Relaxed structures from a DFT study of the gas-phase oxidative addition NiCl2 + Si2H6 → Ni(SiH3)2Cl2

They can include metastable forms and fragments. Learned potentials proposed many of the starting structures.

A free molecule (2 Cl, 6 H, 1 Ni and 2 Si atoms, singlet), relaxed in ωB97X-D3(BJ):
11
pbc="F F F"
Ni -0.839 -1.071 0.017
Cl 0.277 -2.117 -1.383
Cl -2.096 -0.211 1.424
Si 0.874 -0.256 1.174
H 1.992 0.084 0.263
H 0.582 0.892 2.05
H 1.154 -1.495 1.939
Si -0.477 0.764 -1.183
H -1.756 0.721 -1.931
H 0.696 0.74 -2.073
H -0.407 1.95 -0.297
